Relaxed surfaces of Cu2Si2As2SSe (Pm)

Miller indices refer to the conventional cell with roughly a = 7.6 Å, b = 3.8 Å, c = 5.5 Å, beta = 90.2°. A slab's termination, or an adsorbate's site, needn't be the most stable one. Unless it was free, the lattice is the bulk crystal's, which may come from another functional.

A (100) slab (4 As, 4 Cu, 2 S, 2 Se and 4 Si atoms), relaxed in r2SCAN with the first 8 atoms held:
16
Lattice="3.8061 0 0 0 5.4623 0 0 0 27.5073" pbc="T T F"
As 1.903 1.174 11.042
Si 0 5.173 10.998
Cu 1.903 2.813 12.774
S 0 4.068 12.812
Se 1.903 1.329 14.695
Cu 0 5.322 14.728
As 0 3.897 16.613
Si 1.903 2.435 16.662
Se 1.903 1.449 6.954
Cu 0 0.222 7.587
Si 1.903 2.404 8.992
As 0 3.873 9.014
Si 0 5.143 18.646
As 1.903 1.146 18.664
Cu 1.903 3.057 20.015
S 0 4.125 20.487
